Relaxed surfaces of Ba4GeAs4 (P-43n)

Miller indices refer to the conventional cell with roughly a = 13.4 Å. A slab's termination, or an adsorbate's site, needn't be the most stable one. Unless it was free, the lattice is the bulk crystal's, which may come from another functional.

A (100) slab with Ge beyond the crystal's formula (32 As, 32 Ba and 9 Ge atoms), relaxed in r2SCAN+rVV10:
73
Lattice="13.3976 0 0 0 13.3976 0 0 0 29.1976" pbc="T T F"
Ge 6.699 0 7.706
As 8.031 1.46 9.177
As 5.366 11.938 9.177
Ba 11.427 1.828 9.312
Ba 1.97 11.569 9.312
Ba 8.021 4.89 9.353
Ba 5.377 8.508 9.353
Ba 1.35 4.842 9.526
Ba 12.048 8.555 9.526
As 1.401 1.468 9.805
As 11.404 5.243 9.751
As 1.994 8.155 9.751
As 11.997 11.93 9.805
As 4.745 5.215 9.852
As 8.652 8.182 9.852
Ba 4.764 1.795 10.037
Ba 8.634 11.602 10.037
Ge 0 0 11.221
Ge 3.371 6.73 11.253
Ge 10.027 6.668 11.253
As 11.933 1.405 12.635
Ba 8.62 1.769 12.554
Ba 4.777 11.628 12.554
As 1.464 11.992 12.635
As 8.677 5.14 12.669
As 4.72 8.257 12.669
As 2.004 5.291 12.772
As 11.394 8.106 12.772
Ba 12.097 4.771 13.004
Ba 1.3 8.627 13.004
Ba 1.898 1.927 13.166
Ba 5.387 4.953 13.187
Ba 8.011 8.445 13.187
Ba 11.5 11.47 13.166
As 5.277 1.54 13.261
As 8.12 11.857 13.261
Ge 6.699 0 14.599
As 8.239 1.421 15.936
As 5.159 11.976 15.936
Ba 11.652 1.312 16.011
Ba 8.626 4.801 16.031
Ba 4.772 8.597 16.031
Ba 1.746 12.086 16.011
Ba 1.928 5.399 16.194
Ba 11.47 7.999 16.194
As 11.99 4.695 16.425
As 1.407 8.702 16.425
As 1.558 1.978 16.529
As 11.839 11.419 16.529
Ba 4.93 1.921 16.644
As 5.293 5.234 16.563
As 8.104 8.163 16.563
Ba 8.468 11.476 16.644
Ge 0.031 3.328 17.945
Ge 13.367 10.069 17.945
Ge 6.699 6.699 17.977
Ba 8.494 1.935 19.161
Ba 4.903 11.462 19.161
As 11.914 1.954 19.346
As 1.484 11.444 19.346
As 1.456 4.705 19.447
As 8.166 5.298 19.393
As 5.231 8.099 19.393
As 11.942 8.693 19.447
Ba 11.541 5.349 19.671
Ba 1.856 8.049 19.671
Ba 1.809 1.322 19.845
Ba 11.589 12.075 19.845
Ba 4.87 4.729 19.886
Ba 8.527 8.669 19.886
As 5.239 1.332 20.02
As 8.159 12.065 20.02
Ge 6.699 0 21.491

A (100) slab (96 As, 96 Ba and 24 Ge atoms, net moment 2.1 μB), relaxed in r2SCAN+rVV10:
216
Lattice="13.3976 0 0 0 26.7952 0 0 0 35.8964" pbc="T T F"
Ge 0 20.096 7.739
As 1.46 18.766 9.182
As 11.937 21.427 9.182
Ba 1.879 1.969 9.343
Ba 11.519 11.429 9.343
Ba 1.811 15.357 9.325
Ba 11.586 24.836 9.325
As 1.637 5.225 9.372
Ba 4.911 5.356 9.385
Ba 8.486 8.042 9.385
As 11.761 8.173 9.372
Ba 4.889 18.772 9.353
Ba 8.509 21.421 9.353
Ba 8.613 1.374 9.535
Ba 4.785 12.024 9.535
Ba 8.534 14.747 9.531
Ba 4.864 25.446 9.531
As 11.952 1.384 9.801
As 5.298 1.961 9.764
Ba 11.791 4.934 9.84
Ba 1.607 8.464 9.84
As 8.1 11.437 9.764
As 1.446 12.013 9.801
As 11.917 14.826 9.825
As 5.227 15.396 9.751
As 8.171 24.797 9.751
As 1.481 25.367 9.825
As 8.237 4.714 9.876
As 5.16 8.684 9.876
As 8.165 18.142 9.85
As 5.233 22.051 9.85
Ba 11.581 18.152 10.041
Ba 1.816 22.04 10.041
Ge 13.38 13.404 11.233
Ge 0.018 26.789 11.233
Ge 6.704 3.352 11.273
Ge 6.694 10.046 11.273
Ge 6.649 16.766 11.26
Ge 6.748 23.427 11.26
Ba 1.798 4.76 12.569
Ba 11.6 8.638 12.569
As 1.394 14.87 12.641
Ba 1.753 18.171 12.564
Ba 11.644 22.022 12.564
As 12.004 25.323 12.641
As 1.425 1.425 12.671
As 5.185 4.694 12.694
As 8.213 8.704 12.694
As 11.972 11.973 12.671
As 5.122 18.124 12.659
As 8.275 22.069 12.659
As 8.122 1.979 12.79
As 5.275 11.418 12.79
As 8.088 15.408 12.776
As 5.309 24.785 12.776
Ba 4.782 1.297 13.013
Ba 8.615 12.101 13.013
Ba 4.741 14.691 13.006
Ba 8.657 25.502 13.006
Ba 11.486 1.948 13.119
Ba 1.911 11.449 13.119
As 11.869 5.277 13.227
Ba 8.487 5.403 13.161
Ba 4.911 7.995 13.161
As 1.529 8.12 13.227
Ba 11.459 15.297 13.181
Ba 8.437 18.787 13.182
Ba 4.96 21.406 13.182
Ba 1.939 24.896 13.181
As 11.848 18.68 13.262
As 1.55 21.513 13.262
Ge 0 6.699 14.57
Ge 0 20.096 14.604
As 1.405 18.565 15.949
As 11.993 21.628 15.949
Ba 1.301 1.775 16.024
Ba 4.775 4.781 16.03
As 1.406 5.179 15.959
As 11.992 8.218 15.959
Ba 8.622 8.617 16.03
Ba 12.096 11.623 16.024
Ba 1.296 15.147 16.009
Ba 4.773 18.171 16.023
Ba 8.624 22.021 16.023
Ba 12.102 25.046 16.009
Ba 8.003 1.929 16.177
Ba 5.395 11.469 16.177
Ba 7.995 15.311 16.187
Ba 5.403 24.882 16.187
As 4.696 1.41 16.424
As 8.702 11.988 16.424
As 4.697 14.817 16.418
As 8.701 25.375 16.418
As 11.399 1.528 16.52
As 8.125 5.272 16.523
As 5.272 8.126 16.523
As 1.998 11.87 16.52
As 11.4 14.929 16.544
As 8.123 18.669 16.524
As 5.274 21.524 16.524
As 1.997 25.264 16.544
Ba 11.478 4.94 16.635
Ba 1.92 8.457 16.635
Ba 11.468 18.324 16.655
Ba 1.929 21.869 16.655
Ge 10.052 0.001 17.94
Ge 6.699 6.699 17.948
Ge 3.346 13.396 17.94
Ge 6.699 20.096 17.948
Ge 3.346 0.001 17.956
Ge 10.052 13.396 17.956
Ba 1.929 18.324 19.242
Ba 11.468 21.869 19.242
Ba 1.92 4.94 19.262
Ba 11.478 8.457 19.262
As 1.998 1.528 19.376
As 5.272 5.272 19.373
As 8.125 8.126 19.373
As 11.399 11.87 19.376
As 1.997 14.929 19.353
As 5.274 18.669 19.373
As 8.123 21.524 19.373
As 11.4 25.264 19.353
As 8.702 1.41 19.473
As 4.696 11.988 19.473
As 8.701 14.817 19.479
As 4.697 25.375 19.479
Ba 5.395 1.929 19.72
Ba 8.003 11.469 19.72
Ba 5.403 15.311 19.709
Ba 7.995 24.882 19.709
Ba 12.096 1.775 19.872
Ba 8.622 4.781 19.867
As 11.992 5.179 19.937
As 1.406 8.218 19.937
Ba 4.775 8.617 19.867
Ba 1.301 11.623 19.872
Ba 12.102 15.147 19.888
Ba 8.624 18.171 19.873
As 11.993 18.565 19.947
As 1.405 21.628 19.947
Ba 4.773 22.021 19.873
Ba 1.296 25.046 19.888
Ge 0 6.699 21.326
Ge 0 20.096 21.293
As 1.55 18.68 22.635
As 11.848 21.513 22.635
As 1.529 5.277 22.669
Ba 4.911 5.403 22.735
Ba 8.487 7.995 22.735
As 11.869 8.12 22.669
Ba 1.939 15.297 22.716
Ba 4.96 18.787 22.714
Ba 8.437 21.406 22.714
Ba 11.459 24.896 22.716
Ba 1.911 1.948 22.778
Ba 11.486 11.449 22.778
Ba 8.615 1.297 22.883
Ba 4.782 12.101 22.883
Ba 8.657 14.691 22.891
Ba 4.741 25.502 22.891
As 5.275 1.979 23.107
As 8.122 11.418 23.107
As 5.309 15.408 23.12
As 8.088 24.785 23.12
As 11.972 1.425 23.225
As 8.213 4.694 23.202
As 5.185 8.704 23.202
As 1.425 11.973 23.225
As 8.275 18.124 23.238
As 5.122 22.069 23.238
Ba 11.6 4.76 23.328
Ba 1.798 8.638 23.328
As 12.004 14.87 23.256
Ba 11.644 18.171 23.333
Ba 1.753 22.022 23.333
As 1.394 25.323 23.256
Ge 6.694 3.352 24.623
Ge 6.704 10.046 24.623
Ge 6.748 16.766 24.637
Ge 6.649 23.427 24.637
Ge 0.018 13.404 24.664
Ge 13.38 26.789 24.664
Ba 1.816 18.152 25.855
Ba 11.581 22.04 25.855
As 5.16 4.714 26.02
As 8.237 8.684 26.02
As 5.233 18.142 26.046
As 8.165 22.051 26.046
As 1.446 1.384 26.096
As 8.1 1.961 26.132
Ba 1.607 4.934 26.057
Ba 11.791 8.464 26.057
As 5.298 11.437 26.132
As 11.952 12.013 26.096
As 1.481 14.826 26.071
As 8.171 15.396 26.146
As 5.227 24.797 26.146
As 11.917 25.367 26.071
Ba 4.785 1.374 26.361
Ba 8.613 12.024 26.361
Ba 4.864 14.747 26.366
Ba 8.534 25.446 26.366
As 11.761 5.225 26.525
Ba 8.486 5.356 26.511
Ba 4.911 8.042 26.511
As 1.637 8.173 26.525
Ba 8.509 18.772 26.544
Ba 4.889 21.421 26.544
Ba 11.519 1.969 26.553
Ba 1.879 11.429 26.553
Ba 11.586 15.357 26.571
Ba 1.811 24.836 26.571
As 11.937 18.766 26.715
As 1.46 21.427 26.715
Ge 0 20.096 28.157

A (100) slab with As2Ba4Ge3 beyond the crystal's formula (94 As, 96 Ba and 26 Ge atoms, net moment 2 μB), relaxed in r2SCAN+rVV10:
216
Lattice="13.3976 0 0 0 26.7952 0 0 0 35.8964" pbc="T T F"
Ge 13.391 6.697 7.707
Ge 13.355 20.04 7.733
As 1.46 5.373 9.181
As 11.93 8.024 9.184
Ba 1.808 1.994 9.308
Ba 11.561 11.41 9.323
Ba 1.757 15.345 9.319
Ba 4.824 18.493 9.292
As 1.542 18.76 9.281
As 11.896 21.463 9.335
Ba 11.562 24.835 9.308
Ba 4.886 5.386 9.361
Ba 8.508 8.025 9.354
Ba 8.676 21.436 9.447
Ba 8.572 1.355 9.52
Ba 4.826 12.028 9.524
Ba 8.556 14.756 9.521
Ba 4.876 25.607 9.631
As 8.147 11.418 9.746
As 8.104 24.778 9.693
As 11.939 1.408 9.807
As 5.238 2.014 9.753
As 8.176 4.743 9.848
As 1.456 11.978 9.823
As 11.894 14.757 9.818
As 5.236 15.35 9.763
As 8.137 18.174 9.828
As 1.503 25.416 9.779
As 5.218 8.657 9.855
Ba 11.599 4.766 10.042
Ba 1.79 8.626 10.039
Ba 11.661 18.186 9.952
Ba 1.539 21.971 9.991
Ge 6.633 23.295 11.142
Ge 13.38 13.374 11.242
Ge 0.016 26.792 11.214
Ge 6.668 3.371 11.261
Ge 6.733 10.038 11.254
Ge 6.683 16.777 11.269
Ba 1.77 18.181 12.544
As 1.402 1.469 12.64
Ba 1.755 4.78 12.559
Ba 11.638 8.61 12.56
As 1.39 14.851 12.647
As 5.138 18.173 12.61
Ba 11.622 22.023 12.604
As 11.991 25.333 12.622
As 5.131 4.72 12.665
As 8.266 8.688 12.661
As 11.988 11.918 12.659
As 8.261 22.098 12.691
As 5.265 24.77 12.746
As 8.095 1.99 12.765
As 5.295 11.405 12.775
As 8.091 15.416 12.775
Ba 8.575 25.432 12.926
Ba 4.752 1.315 13.036
Ba 8.638 12.105 12.997
Ba 4.747 14.703 12.998
Ba 11.457 1.874 13.165
Ba 8.443 5.392 13.181
Ba 4.957 8.011 13.181
Ba 1.929 11.493 13.175
Ba 11.469 15.317 13.153
Ba 8.479 18.817 13.171
Ba 1.926 24.894 13.162
As 11.848 5.27 13.268
As 1.548 8.12 13.265
As 11.869 18.666 13.257
As 1.571 21.531 13.264
Ba 4.988 21.451 13.262
Ge 0 6.697 14.605
Ge 0.018 20.089 14.594
Ba 1.298 1.766 16.017
Ba 4.773 4.784 16.029
As 1.409 5.173 15.952
As 11.991 8.229 15.95
Ba 8.625 8.627 16.022
Ba 12.096 11.638 16.019
Ba 1.296 15.171 16.016
Ba 4.774 18.177 16.015
As 1.42 18.57 15.957
As 12.012 21.622 15.96
Ba 8.641 22.028 16.027
Ba 12.093 25.036 16.005
Ba 8 1.917 16.171
Ba 5.401 11.486 16.182
Ba 8 15.325 16.187
Ba 5.399 24.896 16.183
As 4.696 1.426 16.432
As 8.699 11.994 16.419
As 4.696 14.821 16.415
As 8.704 25.389 16.401
As 11.407 1.535 16.535
As 8.122 5.278 16.522
As 5.274 8.135 16.525
As 1.997 11.875 16.534
As 11.398 14.931 16.53
As 8.125 18.677 16.524
As 5.278 21.535 16.526
As 1.996 25.272 16.539
Ba 11.478 18.335 16.649
Ba 11.467 4.93 16.652
Ba 1.928 8.469 16.654
Ba 1.921 21.87 16.657
Ge 10.054 0.005 17.939
Ge 6.699 6.706 17.948
Ge 3.345 13.405 17.947
Ge 10.053 13.405 17.949
Ge 6.699 20.099 17.948
Ge 3.344 0.005 17.957
Ba 1.93 4.93 19.244
Ba 11.469 8.469 19.242
Ba 1.919 18.335 19.248
Ba 11.477 21.87 19.239
As 1.991 1.535 19.362
As 5.275 5.278 19.375
As 8.123 8.135 19.371
As 11.4 11.875 19.362
As 1.999 14.931 19.367
As 5.273 18.677 19.372
As 8.12 21.535 19.37
As 11.401 25.272 19.357
As 8.701 1.426 19.465
As 4.699 11.994 19.477
As 8.701 14.821 19.482
As 4.693 25.389 19.495
Ba 5.397 1.917 19.725
Ba 7.996 11.486 19.714
Ba 5.397 15.325 19.71
Ba 7.998 24.896 19.713
Ba 12.099 1.766 19.879
Ba 8.625 4.784 19.867
As 11.989 5.173 19.945
As 1.407 8.229 19.946
Ba 4.772 8.627 19.874
Ba 1.301 11.638 19.878
Ba 12.102 15.171 19.881
Ba 8.624 18.177 19.882
As 11.977 18.57 19.939
As 1.386 21.622 19.936
Ba 4.757 22.028 19.869
Ba 1.304 25.036 19.892
Ge 0 6.697 21.291
Ge 13.38 20.089 21.302
As 1.549 5.27 22.628
As 11.849 8.12 22.631
As 1.529 18.666 22.639
Ba 8.409 21.451 22.635
As 11.826 21.531 22.632
Ba 1.94 1.874 22.731
Ba 4.955 5.392 22.716
Ba 8.44 8.011 22.716
Ba 11.468 11.493 22.721
Ba 1.928 15.317 22.743
Ba 4.918 18.817 22.726
Ba 11.471 24.894 22.734
Ba 8.645 1.315 22.861
Ba 4.76 12.105 22.9
Ba 8.65 14.703 22.898
Ba 4.823 25.432 22.97
As 5.302 1.99 23.131
As 8.102 11.405 23.122
As 5.306 15.416 23.122
As 8.266 4.72 23.231
As 5.131 8.688 23.236
As 1.41 11.918 23.237
As 12.008 14.851 23.249
As 5.137 22.098 23.206
As 8.133 24.77 23.151
As 11.995 1.469 23.256
Ba 11.642 4.78 23.337
Ba 1.759 8.61 23.336
As 8.259 18.173 23.287
Ba 1.776 22.023 23.293
As 1.407 25.333 23.275
Ba 11.627 18.181 23.352
Ge 6.729 3.371 24.635
Ge 6.664 10.038 24.643
Ge 6.714 16.777 24.627
Ge 0.017 13.374 24.655
Ge 13.382 26.792 24.682
Ge 6.765 23.295 24.754
Ba 1.798 4.766 25.854
Ba 11.607 8.626 25.857
Ba 1.736 18.186 25.945
Ba 11.858 21.971 25.906
As 5.222 4.743 26.048
As 8.18 8.657 26.042
As 1.458 1.408 26.09
As 8.159 2.014 26.143
As 5.25 11.418 26.15
As 11.942 11.978 26.074
As 1.504 14.757 26.079
As 8.161 15.35 26.133
As 5.26 18.174 26.069
As 11.894 25.416 26.118
As 5.293 24.778 26.204
Ba 8.521 25.607 26.266
Ba 4.825 1.355 26.376
Ba 8.572 12.028 26.372
Ba 4.841 14.756 26.376
Ba 4.722 21.436 26.449
Ba 8.512 5.386 26.535
Ba 4.89 8.025 26.542
Ba 11.59 1.994 26.588
Ba 1.836 11.41 26.574
Ba 11.64 15.345 26.577
Ba 8.573 18.493 26.605
As 11.856 18.76 26.615
As 1.501 21.463 26.561
Ba 1.836 24.835 26.589
As 11.938 5.373 26.715
As 1.467 8.024 26.713
Ge 0.007 6.697 28.189
Ge 0.042 20.04 28.163

A (100) slab with As2Ba4Ge beyond the crystal's formula (94 As, 96 Ba and 24 Ge atoms, net moment 1.9 μB), relaxed in r2SCAN+rVV10:
214
Lattice="13.3976 0 0 0 26.7952 0 0 0 35.8964" pbc="T T F"
Ge 13.389 20.093 7.709
As 1.456 18.767 9.182
As 11.945 21.447 9.185
Ba 11.488 11.406 9.338
Ba 1.799 15.369 9.322
Ba 4.882 18.767 9.345
Ba 8.522 21.409 9.348
Ba 11.588 24.815 9.314
Ba 1.932 1.788 9.418
Ba 5.086 5.412 9.444
Ba 8.531 8.11 9.38
As 11.8 8.142 9.403
Ba 8.612 1.35 9.546
Ba 4.783 12.051 9.536
Ba 8.53 14.753 9.529
Ba 4.895 25.406 9.525
As 5.217 15.402 9.75
As 11.997 1.454 9.801
As 5.277 1.982 9.758
As 8.075 11.443 9.767
As 1.437 12.007 9.801
As 11.906 14.826 9.824
As 8.186 24.805 9.758
As 1.49 25.373 9.835
As 8.232 4.728 9.889
Ba 11.587 4.991 9.897
Ba 1.538 8.665 9.856
As 5.123 8.67 9.866
As 8.168 18.142 9.852
As 5.239 22.052 9.85
Ba 11.592 18.165 10.029
Ba 1.803 22.003 10.035
Ge 13.36 13.403 11.223
Ge 13.392 26.786 11.248
Ge 6.703 3.328 11.292
Ge 6.665 10.046 11.266
Ge 6.645 16.769 11.256
Ge 6.76 23.415 11.262
Ba 11.56 8.659 12.554
As 1.387 14.859 12.637
Ba 1.752 18.168 12.553
Ba 11.646 22.006 12.552
As 11.995 25.334 12.639
As 1.433 1.432 12.671
Ba 1.777 4.735 12.652
As 5.156 4.7 12.673
As 8.178 8.701 12.7
As 11.966 11.968 12.673
As 5.122 18.126 12.662
As 8.281 22.071 12.666
As 8.119 1.98 12.796
As 5.253 11.417 12.789
As 8.079 15.406 12.78
As 5.317 24.787 12.775
Ba 4.786 1.269 13.029
Ba 8.6 12.108 13.005
Ba 4.737 14.7 12.999
Ba 8.651 25.485 13.014
Ba 11.478 1.947 13.134
Ba 1.9 11.48 13.139
As 11.869 5.259 13.208
Ba 8.458 5.425 13.184
Ba 4.894 8.021 13.169
As 1.52 8.079 13.171
Ba 11.45 15.301 13.174
Ba 8.436 18.779 13.177
Ba 4.96 21.396 13.178
Ba 1.949 24.874 13.177
As 11.846 18.68 13.263
As 1.551 21.518 13.265
Ge 13.372 6.714 14.557
Ge 0.001 20.093 14.603
As 1.406 5.166 15.923
As 1.406 18.564 15.949
As 11.994 21.627 15.948
Ba 1.299 1.752 16.039
Ba 4.782 4.776 16.039
As 11.991 8.21 15.966
Ba 8.613 8.631 16.028
Ba 12.089 11.633 16.021
Ba 1.294 15.15 16.006
Ba 4.772 18.167 16.019
Ba 8.628 22.006 16.024
Ba 12.101 25.027 16.014
Ba 8.003 1.921 16.187
Ba 5.396 11.477 16.175
Ba 7.994 15.31 16.185
Ba 5.404 24.864 16.188
As 4.696 1.408 16.424
As 8.7 11.984 16.424
As 4.695 14.811 16.415
As 8.701 25.374 16.419
As 11.399 1.525 16.521
As 8.125 5.266 16.523
As 5.264 8.12 16.529
As 1.994 11.86 16.525
As 11.402 14.925 16.546
As 8.125 18.665 16.525
As 5.276 21.521 16.523
As 1.996 25.261 16.539
Ba 11.479 4.936 16.639
Ba 1.919 8.456 16.627
Ba 11.469 18.321 16.654
Ba 1.93 21.854 16.656
Ge 6.699 6.701 17.948
Ge 3.346 13.395 17.94
Ge 6.699 20.09 17.948
Ge 10.049 26.788 17.942
Ge 10.052 13.395 17.957
Ge 3.348 26.788 17.955
Ba 1.928 18.321 19.242
Ba 11.468 21.854 19.24
Ba 1.918 4.936 19.258
Ba 11.479 8.456 19.269
As 1.999 1.525 19.375
As 5.273 5.266 19.374
As 8.133 8.12 19.368
As 11.403 11.86 19.372
As 1.996 14.925 19.351
As 5.273 18.665 19.372
As 8.122 21.521 19.374
As 11.401 25.261 19.357
As 8.701 1.408 19.473
As 4.697 11.984 19.472
As 8.703 14.811 19.482
As 4.696 25.374 19.478
Ba 5.395 1.921 19.709
Ba 8.002 11.477 19.721
Ba 5.404 15.31 19.712
Ba 7.994 24.864 19.709
Ba 12.099 1.752 19.857
Ba 8.615 4.776 19.857
As 1.407 8.21 19.931
Ba 4.784 8.631 19.869
Ba 1.309 11.633 19.876
Ba 12.103 15.15 19.89
Ba 8.625 18.167 19.877
As 11.992 18.564 19.948
As 1.403 21.627 19.948
Ba 4.769 22.006 19.873
Ba 1.297 25.027 19.883
As 11.992 5.166 19.973
Ge 0.026 6.714 21.34
Ge -0.001 20.093 21.294
As 1.551 18.68 22.634
As 11.847 21.518 22.632
As 1.528 5.259 22.688
Ba 4.94 5.425 22.713
Ba 8.503 8.021 22.728
As 11.878 8.079 22.726
Ba 1.947 15.301 22.722
Ba 4.961 18.779 22.72
Ba 8.438 21.396 22.718
Ba 11.449 24.874 22.719
Ba 1.92 1.947 22.763
Ba 11.498 11.48 22.757
Ba 8.612 1.269 22.867
Ba 4.798 12.108 22.891
Ba 8.66 14.7 22.897
Ba 4.747 25.485 22.883
As 5.279 1.98 23.1
As 8.144 11.417 23.107
As 5.319 15.406 23.117
As 8.08 24.787 23.121
As 11.964 1.432 23.226
As 8.241 4.7 23.223
Ba 11.62 4.735 23.244
As 5.22 8.701 23.196
As 1.432 11.968 23.224
As 8.276 18.126 23.235
As 5.116 22.071 23.231
Ba 1.838 8.659 23.342
As 12.01 14.859 23.259
Ba 11.646 18.168 23.344
Ba 1.752 22.006 23.344
As 1.402 25.334 23.258
Ge 6.694 3.328 24.604
Ge 6.733 10.046 24.631
Ge 6.753 16.769 24.641
Ge 6.637 23.415 24.634
Ge 0.006 26.786 24.649
Ge 0.037 13.403 24.673
Ba 1.806 18.165 25.868
Ba 11.594 22.003 25.861
As 5.166 4.728 26.008
Ba 1.811 4.991 25.999
As 8.274 8.67 26.031
Ba 11.86 8.665 26.041
As 5.23 18.142 26.045
As 8.159 22.052 26.046
As 1.401 1.454 26.095
As 8.121 1.982 26.138
As 5.322 11.443 26.129
As 11.961 12.007 26.095
As 1.492 14.826 26.073
As 8.181 15.402 26.147
As 5.211 24.805 26.139
As 11.908 25.373 26.061
Ba 4.786 1.35 26.351
Ba 8.615 12.051 26.36
Ba 4.868 14.753 26.367
Ba 8.503 25.406 26.371
Ba 11.466 1.788 26.478
Ba 8.311 5.412 26.453
As 1.598 8.142 26.493
Ba 4.867 8.11 26.517
Ba 4.876 21.409 26.548
Ba 1.91 11.406 26.559
Ba 11.599 15.369 26.575
Ba 8.516 18.767 26.551
Ba 1.81 24.815 26.582
As 11.941 18.767 26.715
As 1.453 21.447 26.712
Ge 0.008 20.093 28.187

A (100) slab with As4Ba2Ge2 beyond the crystal's formula (68 As, 66 Ba and 18 Ge atoms), relaxed in r2SCAN+rVV10:
152
Lattice="18.9471 0 0 0 18.9471 0 0 0 32.0461" pbc="T T F"
Ba 6.607 16.588 8.303
As 3.513 16.918 8.544
As 5.896 13.46 8.64
Ge 14.2 4.731 9.106
Ge 3.809 14.699 9.137
As 16.176 4.646 10.569
As 12.219 4.804 10.574
Ba 0.467 16.777 10.601
Ba 9.566 2.713 10.683
Ba 18.857 6.772 10.741
As 6.913 14.388 10.681
Ba 18.616 2.234 10.805
Ba 9.806 7.259 10.774
Ba 9.117 11.681 10.759
Ba 0.002 12.087 10.79
Ba 5.052 2.471 10.937
Ba 4.374 7.024 10.948
Ba 9.678 16.194 10.935
Ba 13.953 16.483 10.949
Ba 14.601 11.917 10.972
As 2.504 14.14 11.002
As 7.462 18.913 11.003
As 2.29 4.389 11.235
As 7.173 5.106 11.161
As 2.018 9.401 11.218
Ba 4.66 11.702 11.217
As 11.867 13.801 11.17
As 16.688 14.587 11.173
As 11.533 18.929 11.22
As 2.395 0.419 11.302
As 7.032 9.137 11.269
As 16.896 9.453 11.273
As 11.895 9.808 11.254
As 16.564 18.616 11.275
Ba 14.133 2.1 11.435
Ba 14.285 7.363 11.423
Ba 4.678 16.961 11.671
Ge 9.448 0.003 12.567
Ge 2.316 2.405 12.737
Ge 7.141 7.088 12.67
Ge 0.005 9.431 12.671
Ge 11.818 11.836 12.668
Ge 16.701 16.566 12.661
As 9.446 2.003 13.987
Ba 11.571 4.605 13.956
Ba 16.805 4.854 13.955
As 9.761 11.999 14.048
Ba 7.319 14.322 13.992
As 9.171 6.96 14.092
As 18.915 7.424 14.082
As 0.005 11.46 14.095
Ba 2.064 14.07 14.114
As 18.663 16.458 14.131
As 9.423 16.94 14.062
As 4.334 2.298 14.206
As 0.291 2.536 14.172
As 5.168 7.133 14.187
As 13.786 11.781 14.212
As 14.657 16.618 14.179
Ba 7.007 4.291 14.419
Ba 16.499 13.764 14.442
Ba 11.968 14.631 14.447
Ba 2.462 5.208 14.461
Ba 2.756 9.492 14.532
Ba 6.768 0.019 14.607
Ba 16.779 0.308 14.599
As 14.071 6.801 14.621
Ba 11.605 9.159 14.589
Ba 16.233 9.465 14.607
Ba 7.295 9.789 14.578
As 4.829 12.152 14.647
Ba 12.179 18.909 14.568
As 14.263 2.617 14.664
Ba 2.114 18.664 14.653
As 4.627 16.303 14.789
Ge 14.175 4.717 15.986
Ge 4.736 14.193 16.067
As 16.282 4.817 17.281
Ba 9.808 2.152 17.438
As 12.135 4.617 17.394
Ba 18.684 7.333 17.433
Ba 9.488 12.168 17.427
As 2.655 14.094 17.439
As 6.839 14.288 17.379
Ba 9.162 16.768 17.443
Ba 0.018 2.702 17.481
Ba 9.493 6.714 17.486
Ba 0.312 11.594 17.472
Ba 18.934 16.221 17.5
Ba 4.302 2.451 17.624
Ba 5.22 6.997 17.597
Ba 13.796 11.904 17.634
Ba 14.663 16.436 17.579
As 7.155 4.276 17.83
As 11.803 14.608 17.83
As 6.981 0.269 17.941
As 2.32 5.112 17.876
Ba 14.076 7.379 17.947
As 2.557 9.149 17.896
As 7.446 9.488 17.947
As 11.481 9.451 17.947
As 16.639 13.737 17.88
As 12.005 18.623 17.949
As 16.959 0.031 17.999
Ba 14.327 2.124 18.049
As 16.466 9.718 17.978
As 2.022 0.011 18.081
Ba 4.868 11.573 18.066
Ba 4.619 16.806 18.127
Ge 2.429 7.13 19.34
Ge 7.112 2.304 19.356
Ge 9.45 9.452 19.365
Ge 16.582 11.698 19.421
Ge 11.852 16.581 19.353
Ge 0.022 0.008 19.498
Ba 16.969 4.779 20.395
Ba 7.376 14.103 20.602
Ba 2.113 14.252 20.644
As 9.164 2.412 20.742
Ba 11.711 4.792 20.819
As 0.447 7.048 20.789
As 4.421 7.152 20.832
As 9.418 7.432 20.808
As 9.475 11.504 20.767
As 18.628 11.836 20.809
As 9.821 16.504 20.765
As 0.007 16.867 20.841
As 5.138 2.268 20.873
As 14.597 11.727 20.903
As 13.813 16.546 20.854
As 18.929 1.988 21.069
Ba 2.495 4.394 21.135
Ba 7.05 5.072 21.081
As 14.15 6.946 21.06
Ba 11.929 13.809 21.077
Ba 16.495 14.456 21.105
Ba 16.211 18.72 21.119
Ba 11.699 0.333 21.259
Ba 6.794 9.539 21.298
Ba 12.1 9.452 21.26
Ba 2.257 9.78 21.256
Ba 7.284 18.59 21.267
As 14.399 2.536 21.358
Ba 2.734 18.829 21.378
Ba 16.791 8.98 21.474
As 4.679 12.214 21.467
As 4.836 16.171 21.495
Ge 14.696 5.632 22.922
Ge 4.761 14.177 22.946
As 13.458 3.54 23.4
As 16.914 5.925 23.525
Ba 16.586 2.832 23.753
